Relaxed point defects in MgMo2O7 (P21/c)

Each is one defect in a periodic cell, named by the atoms that it adds and removes. Nearby atoms may have rearranged, and its site needn't be the most stable one. Unless it was free, the lattice is the bulk crystal's, which may come from another functional.

One interstitial Ni atom (Mg8Mo16NiO56), relaxed in r2SCAN with the lattice free:
81
Lattice="8.1512 5.691 -0.0105 -8.1597 5.7031 -0.0506 1.7368 17.0185 13.5221" pbc="T T T"
O 0.745 2.161 0.841
O 0.767 7.904 0.844
O -2.149 10.847 0.83
O -2.133 7.743 1.126
O 6.005 7.844 1.142
Mg -0.675 3.578 1.159
O -2.341 4.861 1.226
Mg -0.759 9.324 1.151
O 0.62 5.092 1.252
O 0.755 10.73 1.276
O 3.324 6.198 1.521
O -4.773 6.485 1.503
Mo 1.485 6.52 1.714
Mo 1.504 12.232 1.696
Mo -2.948 6.411 1.865
Mo 5.168 6.385 1.861
Ni 4.795 8.899 1.981
O -0.739 9.204 3.177
O 7.538 9.179 3.192
O 3.708 9.405 3.314
O 1.195 12.497 3.347
O 1.196 6.777 3.372
O -4.466 9.354 3.362
O -2.56 11.912 3.468
O 5.547 12.1 3.544
Mo -0.319 14.922 4.844
Mo -0.339 9.238 4.863
Mo 3.382 9.228 5.033
Mo 3.38 14.902 5.017
O 1.497 9.273 5.172
O 1.505 14.915 5.247
O -4.081 13.407 5.399
O -1.004 10.683 5.531
Mg -2.521 12.058 5.498
O 4.095 13.411 5.521
O -1.001 16.381 5.465
Mg 5.657 12.073 5.561
O -1.159 13.592 5.611
O 7.041 13.587 5.675
O 4.255 10.561 5.844
O 4.227 16.252 5.824
O -2.506 12.125 7.605
O -2.49 17.812 7.607
O -5.312 14.819 7.678
O 2.842 14.823 7.804
Mg -3.92 16.331 7.917
Mg 4.239 16.323 7.929
O 2.729 17.724 7.924
O 2.737 12.031 7.963
O 5.766 14.948 8.032
O -2.408 14.944 8.054
O 0.211 13.481 8.187
O 0.221 19.181 8.194
Mo -1.654 19.155 8.436
Mo -1.657 13.439 8.464
Mo 2.054 19.193 8.525
Mo 2.036 13.48 8.585
O -3.889 16.429 9.942
O 4.314 16.423 9.95
O 0.502 21.789 10.02
O 6.238 18.873 10.114
O -1.933 18.96 10.1
O 0.396 16.035 10.169
O -5.818 19.252 10.234
O 2.41 19.299 10.213
Mo -3.513 22.057 11.593
Mo 4.6 22.065 11.628
Mo 0.188 21.993 11.68
Mo 0.158 16.31 11.83
O -1.675 22.03 11.961
O 6.42 22.075 11.98
O 0.952 17.811 12.173
Mg 2.453 19.191 12.248
O -4.217 20.614 12.222
O 0.906 23.485 12.181
O 3.917 20.612 12.269
Mg 2.422 24.904 12.256
O 3.863 17.699 12.436
O 3.805 23.408 12.418
O 0.996 20.675 12.57
O 1.004 26.359 12.582
